Relaxed structures from a DFT study of SiCl4 adsorbed on Ru(0001)

They can include metastable forms and reference structures, such as a clean host or a free molecule. Learned potentials proposed many of the starting structures, and made any amorphous part.

A slab (Cl4Ru64Si), relaxed in rev-vdW-DF2 with the first 32 atoms held:
69
Lattice="10.8425 0 0 -5.4212 9.3898 0 0 0 25" pbc="T T F"
Ru 0 1.565 6
Ru 2.711 1.565 6
Ru 5.421 1.565 6
Ru 8.132 1.565 6
Ru -1.355 3.912 6
Ru 1.355 3.912 6
Ru 4.066 3.912 6
Ru 6.777 3.912 6
Ru -2.711 6.26 6
Ru 0 6.26 6
Ru 2.711 6.26 6
Ru 5.421 6.26 6
Ru -4.066 8.607 6
Ru -1.355 8.607 6
Ru 1.355 8.607 6
Ru 4.066 8.607 6
Ru 1.355 0.783 8.138
Ru 4.066 0.783 8.138
Ru 6.777 0.783 8.138
Ru 9.487 0.783 8.138
Ru 0 3.13 8.138
Ru 2.711 3.13 8.138
Ru 5.421 3.13 8.138
Ru 8.132 3.13 8.138
Ru -1.355 5.477 8.138
Ru 1.355 5.477 8.138
Ru 4.066 5.477 8.138
Ru 6.777 5.477 8.138
Ru -2.711 7.825 8.138
Ru 0 7.825 8.138
Ru 2.711 7.825 8.138
Ru 5.421 7.825 8.138
Ru 0.005 1.562 10.271
Ru 2.717 1.559 10.286
Ru 5.429 1.562 10.271
Ru 8.138 1.557 10.27
Ru -1.345 3.911 10.27
Ru 1.367 3.905 10.264
Ru 4.069 3.905 10.263
Ru 6.781 3.91 10.27
Ru -2.704 6.255 10.271
Ru 0.006 6.263 10.264
Ru 2.717 6.256 10.265
Ru 5.429 6.261 10.263
Ru -4.058 8.605 10.286
Ru -1.349 8.604 10.286
Ru 1.356 8.601 10.264
Ru 4.079 8.601 10.264
Ru 6.803 0.778 12.322
Ru 9.466 0.777 12.321
Ru 8.136 3.128 12.331
Ru -0.006 3.15 12.321
Ru 2.716 3.165 12.323
Ru 5.435 3.151 12.322
Ru -1.338 5.457 12.322
Ru 1.357 5.475 12.331
Ru 4.07 5.475 12.331
Ru 6.765 5.455 12.323
Ru 0.035 7.805 12.323
Ru 2.714 7.825 12.331
Ru 5.394 7.803 12.323
Ru 1.329 0.797 12.37
Ru 4.099 0.798 12.371
Ru -2.708 7.789 12.371
Cl 1.045 0.963 14.996
Cl 4.388 0.964 14.997
Cl -2.706 7.458 14.998
Si -2.705 9.388 15.719
Cl 2.716 0 17.753

A slab (Cl4Ru64Si), relaxed in rev-vdW-DF2 with the first 32 atoms held:
69
Lattice="10.8425 0 0 -5.4212 9.3898 0 0 0 25" pbc="T T F"
Ru 0 1.565 6
Ru 2.711 1.565 6
Ru 5.421 1.565 6
Ru 8.132 1.565 6
Ru -1.355 3.912 6
Ru 1.355 3.912 6
Ru 4.066 3.912 6
Ru 6.777 3.912 6
Ru -2.711 6.26 6
Ru 0 6.26 6
Ru 2.711 6.26 6
Ru 5.421 6.26 6
Ru -4.066 8.607 6
Ru -1.355 8.607 6
Ru 1.355 8.607 6
Ru 4.066 8.607 6
Ru 1.355 0.783 8.138
Ru 4.066 0.783 8.138
Ru 6.777 0.783 8.138
Ru 9.487 0.783 8.138
Ru 0 3.13 8.138
Ru 2.711 3.13 8.138
Ru 5.421 3.13 8.138
Ru 8.132 3.13 8.138
Ru -1.355 5.477 8.138
Ru 1.355 5.477 8.138
Ru 4.066 5.477 8.138
Ru 6.777 5.477 8.138
Ru -2.711 7.825 8.138
Ru 0 7.825 8.138
Ru 2.711 7.825 8.138
Ru 5.421 7.825 8.138
Ru 0.013 1.559 10.264
Ru 2.719 1.562 10.286
Ru 5.427 1.562 10.286
Ru 8.133 1.558 10.264
Ru -1.349 3.905 10.27
Ru 1.36 3.909 10.271
Ru 4.072 3.907 10.286
Ru 6.784 3.909 10.271
Ru -2.707 6.258 10.27
Ru 0.01 6.258 10.27
Ru 2.722 6.252 10.264
Ru 5.424 6.253 10.263
Ru -4.058 8.609 10.263
Ru -1.349 8.602 10.271
Ru 1.361 8.61 10.264
Ru 4.073 8.603 10.265
Ru 1.328 0.761 12.323
Ru 6.811 0.762 12.323
Ru 9.49 0.783 12.331
Ru -0.021 3.125 12.321
Ru 8.159 3.126 12.322
Ru -1.351 5.475 12.331
Ru 1.349 5.498 12.321
Ru 4.071 5.512 12.323
Ru 6.79 5.499 12.322
Ru -2.722 7.802 12.322
Ru 0.017 7.804 12.322
Ru 2.712 7.822 12.331
Ru 5.425 7.823 12.331
Ru 4.069 0.746 12.371
Ru 2.684 3.145 12.37
Ru 5.454 3.146 12.371
Cl 4.069 0.414 14.995
Cl 2.398 3.31 14.996
Cl 5.742 3.311 14.994
Si 4.07 2.345 15.716
Cl 4.071 2.345 17.75

A slab (Cl4Ru64Si), relaxed in rev-vdW-DF2 with the first 32 atoms held:
69
Lattice="10.8425 0 0 -5.4212 9.3898 0 0 0 25" pbc="T T F"
Ru 0 1.565 6
Ru 2.711 1.565 6
Ru 5.421 1.565 6
Ru 8.132 1.565 6
Ru -1.355 3.912 6
Ru 1.355 3.912 6
Ru 4.066 3.912 6
Ru 6.777 3.912 6
Ru -2.711 6.26 6
Ru 0 6.26 6
Ru 2.711 6.26 6
Ru 5.421 6.26 6
Ru -4.066 8.607 6
Ru -1.355 8.607 6
Ru 1.355 8.607 6
Ru 4.066 8.607 6
Ru 1.355 0.783 8.138
Ru 4.066 0.783 8.138
Ru 6.777 0.783 8.138
Ru 9.487 0.783 8.138
Ru 0 3.13 8.138
Ru 2.711 3.13 8.138
Ru 5.421 3.13 8.138
Ru 8.132 3.13 8.138
Ru -1.355 5.477 8.138
Ru 1.355 5.477 8.138
Ru 4.066 5.477 8.138
Ru 6.777 5.477 8.138
Ru -2.711 7.825 8.138
Ru 0 7.825 8.138
Ru 2.711 7.825 8.138
Ru 5.421 7.825 8.138
Ru 0.005 1.562 10.271
Ru 2.717 1.559 10.286
Ru 5.429 1.562 10.271
Ru 8.138 1.557 10.27
Ru -1.345 3.911 10.27
Ru 1.367 3.905 10.264
Ru 4.069 3.905 10.263
Ru 6.781 3.91 10.27
Ru -2.704 6.255 10.271
Ru 0.006 6.263 10.264
Ru 2.718 6.256 10.265
Ru 5.429 6.261 10.263
Ru -4.058 8.605 10.286
Ru -1.349 8.604 10.286
Ru 1.356 8.601 10.264
Ru 4.079 8.601 10.264
Ru 6.803 0.778 12.322
Ru 9.467 0.777 12.321
Ru 8.136 3.128 12.331
Ru -0.006 3.15 12.321
Ru 2.716 3.165 12.324
Ru 5.435 3.151 12.323
Ru -1.338 5.457 12.322
Ru 1.357 5.475 12.331
Ru 4.07 5.475 12.331
Ru 6.765 5.455 12.322
Ru 0.035 7.805 12.323
Ru 2.713 7.825 12.331
Ru 5.394 7.803 12.324
Ru 1.329 0.797 12.37
Ru 4.099 0.798 12.371
Ru -2.708 7.789 12.371
Cl 1.039 0.956 14.998
Cl 4.381 0.962 15
Cl -2.709 7.453 14.996
Si -2.71 9.383 15.72
Cl -2.711 9.381 17.754

A slab (Cl4Ru64Si), relaxed in rev-vdW-DF2 with the first 32 atoms held:
69
Lattice="10.8425 0 0 -5.4212 9.3898 0 0 0 25" pbc="T T F"
Ru 0 1.565 6
Ru 2.711 1.565 6
Ru 5.421 1.565 6
Ru 8.132 1.565 6
Ru -1.355 3.912 6
Ru 1.355 3.912 6
Ru 4.066 3.912 6
Ru 6.777 3.912 6
Ru -2.711 6.26 6
Ru 0 6.26 6
Ru 2.711 6.26 6
Ru 5.421 6.26 6
Ru -4.066 8.607 6
Ru -1.355 8.607 6
Ru 1.355 8.607 6
Ru 4.066 8.607 6
Ru 1.355 0.783 8.138
Ru 4.066 0.783 8.138
Ru 6.777 0.783 8.138
Ru 9.487 0.783 8.138
Ru 0 3.13 8.138
Ru 2.711 3.13 8.138
Ru 5.421 3.13 8.138
Ru 8.132 3.13 8.138
Ru -1.355 5.477 8.138
Ru 1.355 5.477 8.138
Ru 4.066 5.477 8.138
Ru 6.777 5.477 8.138
Ru -2.711 7.825 8.138
Ru 0 7.825 8.138
Ru 2.711 7.825 8.138
Ru 5.421 7.825 8.138
Ru 0.001 1.558 10.264
Ru 2.724 1.559 10.264
Ru 5.43 1.563 10.286
Ru 8.138 1.562 10.286
Ru -1.348 3.909 10.271
Ru 1.362 3.905 10.27
Ru 4.071 3.909 10.271
Ru 6.783 3.907 10.286
Ru -2.708 6.253 10.263
Ru 0.004 6.258 10.27
Ru 2.721 6.258 10.27
Ru 5.433 6.252 10.264
Ru -4.059 8.603 10.265
Ru -1.348 8.609 10.263
Ru 1.362 8.603 10.271
Ru 4.072 8.61 10.264
Ru 1.358 0.783 12.331
Ru 4.039 0.761 12.324
Ru 9.522 0.763 12.323
Ru 0.027 3.125 12.322
Ru 2.69 3.125 12.321
Ru -1.341 5.499 12.322
Ru 1.36 5.475 12.331
Ru 4.06 5.498 12.321
Ru 6.782 5.513 12.323
Ru -2.706 7.823 12.331
Ru -0.011 7.803 12.323
Ru 2.728 7.804 12.322
Ru 5.423 7.822 12.331
Ru 6.78 0.747 12.371
Ru 5.396 3.145 12.37
Ru 8.165 3.146 12.371
Cl 6.785 0.417 14.997
Cl 5.112 3.311 14.998
Cl 8.455 3.314 14.996
Si 6.785 2.347 15.719
Cl 6.787 2.348 17.753

A slab (Cl4Ru64Si), relaxed in rev-vdW-DF2 with the first 32 atoms held:
69
Lattice="10.8425 0 0 -5.4212 9.3898 0 0 0 25" pbc="T T F"
Ru 0 1.565 6
Ru 2.711 1.565 6
Ru 5.421 1.565 6
Ru 8.132 1.565 6
Ru -1.355 3.912 6
Ru 1.355 3.912 6
Ru 4.066 3.912 6
Ru 6.777 3.912 6
Ru -2.711 6.26 6
Ru 0 6.26 6
Ru 2.711 6.26 6
Ru 5.421 6.26 6
Ru -4.066 8.607 6
Ru -1.355 8.607 6
Ru 1.355 8.607 6
Ru 4.066 8.607 6
Ru 1.355 0.783 8.138
Ru 4.066 0.783 8.138
Ru 6.777 0.783 8.138
Ru 9.487 0.783 8.138
Ru 0 3.13 8.138
Ru 2.711 3.13 8.138
Ru 5.421 3.13 8.138
Ru 8.132 3.13 8.138
Ru -1.355 5.477 8.138
Ru 1.355 5.477 8.138
Ru 4.066 5.477 8.138
Ru 6.777 5.477 8.138
Ru -2.711 7.825 8.138
Ru 0 7.825 8.138
Ru 2.711 7.825 8.138
Ru 5.421 7.825 8.138
Ru 0.003 1.558 10.263
Ru 2.715 1.562 10.27
Ru 5.431 1.563 10.27
Ru 8.144 1.557 10.264
Ru -1.348 3.908 10.265
Ru 1.363 3.914 10.263
Ru 4.073 3.908 10.271
Ru 6.782 3.915 10.264
Ru -2.71 6.253 10.264
Ru 0.013 6.253 10.264
Ru 2.719 6.257 10.286
Ru 5.427 6.257 10.286
Ru -4.058 8.604 10.271
Ru -1.349 8.6 10.27
Ru 1.361 8.604 10.271
Ru 4.072 8.601 10.286
Ru 1.369 0.803 12.323
Ru 4.07 0.78 12.331
Ru 6.771 0.803 12.321
Ru 9.492 0.817 12.324
Ru 0.004 3.128 12.331
Ru 2.699 3.107 12.323
Ru 5.439 3.109 12.322
Ru 8.133 3.127 12.331
Ru -1.352 5.478 12.331
Ru 1.328 5.455 12.324
Ru 6.812 5.457 12.323
Ru -2.684 7.82 12.322
Ru -0.021 7.82 12.321
Ru 4.069 5.441 12.371
Ru 2.685 7.84 12.37
Ru 5.454 7.84 12.371
Cl 4.07 5.106 14.996
Cl 2.401 8.001 15.001
Cl 5.742 8.003 14.998
Si 4.072 7.035 15.72
Cl 4.071 7.032 17.754
